Relaxed point defects in LiCuMgGeS4 (I-4)

Each is one defect in a periodic cell, named by the atoms that it adds and removes. Nearby atoms may have rearranged, and its site needn't be the most stable one. Unless it was free, the lattice is the bulk crystal's, which may come from another functional.

Li in place of one Mg atom (Cu16Ge16Li17Mg15S64, charge -1), relaxed in r2SCAN:
128
Lattice="0 -10.907 -10.6802 -10.907 0 -10.6802 10.907 0 -10.6802" pbc="T T T"
Li -0.001 -10.877 -31.996
Ge -2.713 -10.897 -29.339
S -1.419 -9.683 -28.046
S -4.216 -9.473 -25.394
S 1.216 -9.492 -25.386
S -1.222 -6.863 -25.386
Mg -2.723 -10.905 -24.056
Mg -8.184 -10.9 -24.002
Mg 2.717 -10.901 -24.044
Mg 8.18 -10.9 -24.015
Ge -5.445 -8.183 -24.038
Ge -0.003 -8.178 -24.048
S -6.748 -9.397 -22.685
S -1.308 -9.41 -22.699
S 4.143 -9.414 -22.695
S -4.144 -6.943 -22.696
S 1.303 -6.948 -22.698
S -1.311 -3.951 -22.692
Li -0.002 -10.906 -21.368
Li 5.453 -10.902 -21.357
Cu -2.726 -8.178 -21.371
Cu 2.723 -8.179 -21.371
Li -0.003 -5.451 -21.368
Cu -8.18 -8.198 -21.337
Cu 8.175 -8.159 -21.335
S -9.411 -9.591 -20.018
S -3.954 -9.596 -20.036
S 1.493 -9.597 -20.037
S 6.948 -9.615 -20.029
S -1.497 -6.759 -20.038
S 3.952 -6.764 -20.035
S -6.951 -6.746 -20.032
S -3.956 -4.153 -20.038
S 1.496 -4.149 -20.037
S -1.507 -1.311 -20.029
Ge -8.195 -10.885 -18.723
Ge -2.727 -10.906 -18.693
Ge 2.727 -10.902 -18.691
Mg -5.474 -8.176 -18.692
Mg -0.003 -8.18 -18.689
Mg 5.473 -8.183 -18.69
Li 10.903 -8.179 -18.687
Ge -8.198 -5.465 -18.662
Ge -2.726 -5.451 -18.691
Ge 2.725 -5.455 -18.693
Mg 0.002 -2.706 -18.688
Mg 5.449 -2.725 -18.685
S -6.874 -9.68 -17.354
S -9.493 -6.676 -17.367
S 6.87 -6.674 -17.355
S 1.435 -1.229 -17.356
S -1.423 -9.675 -17.346
S 4.029 -9.675 -17.345
S -4.03 -6.68 -17.348
S 1.419 -6.685 -17.347
S -6.864 -4.208 -17.348
S -1.419 -4.225 -17.347
S 4.023 -4.226 -17.346
S -4.049 -1.248 -17.348
Li -8.212 -8.171 -16.064
Li 8.207 -8.183 -16.066
Cu -0.019 -0.003 -16.051
Cu -5.457 -10.904 -16.029
Cu -0.002 -10.903 -16.016
Li -2.731 -8.179 -16.014
Li 2.725 -8.179 -16.012
Cu -5.457 -5.451 -16.022
Cu -0.001 -5.454 -16.016
Cu 5.453 -5.451 -16.029
Li -2.733 -2.729 -16.018
Li 2.72 -2.723 -16.024
S -4.228 -9.49 -14.692
S 1.228 -9.486 -14.685
S -6.691 -6.886 -14.712
S -1.234 -6.871 -14.685
S 4.227 -6.869 -14.693
S -9.688 -4.021 -14.698
S -4.224 -4.04 -14.682
S 1.235 -4.037 -14.689
S 6.677 -4.028 -14.7
S -6.689 -1.41 -14.682
S -1.22 -1.431 -14.699
S 4.224 -1.42 -14.7
Ge -5.46 -8.176 -13.356
Mg -8.186 -5.455 -13.375
Mg 8.186 -5.452 -13.365
Ge -5.456 -2.724 -13.35
Ge 5.45 -2.724 -13.352
Ge -0.005 -8.179 -13.336
Mg -2.726 -5.455 -13.321
Mg 2.724 -5.463 -13.336
Ge -0.001 -2.731 -13.347
S -1.317 -9.399 -11.999
S -4.161 -6.958 -12.003
S 1.31 -6.96 -11.999
S -6.77 -3.957 -12.02
S -1.29 -3.961 -11.991
S 4.148 -3.952 -12.005
S -9.618 -1.487 -11.989
S -4.142 -1.493 -12.019
S 1.31 -1.497 -12.011
S 6.754 -1.499 -12.003
Li 5.449 -5.457 -10.679
Li -5.459 -5.447 -10.68
Cu -8.182 -2.721 -10.684
Cu -2.728 -2.728 -10.684
Cu 2.727 -2.726 -10.679
Cu 8.177 -2.725 -10.678
Li -5.454 -0.003 -10.68
Li -0.006 -5.482 -10.636
S -3.975 -4.131 -9.354
S -6.938 -1.317 -9.354
S -1.498 -1.304 -9.357
S 3.951 -1.298 -9.357
S -1.502 -6.765 -9.337
S 1.503 -4.142 -9.35
Ge -2.715 -5.467 -8.043
Mg -0.003 -2.745 -8.007
Mg 5.45 -2.728 -8.014
S -1.437 -4.218 -6.673
S -4.029 -1.224 -6.668
S 1.418 -1.223 -6.669
Cu 0.017 -5.446 -5.372
Li -2.727 -2.725 -5.344
Li 2.729 -2.723 -5.341
Cu 5.455 0 -5.341
S -1.237 -1.415 -4.008
Ge 0.002 -2.718 -2.666
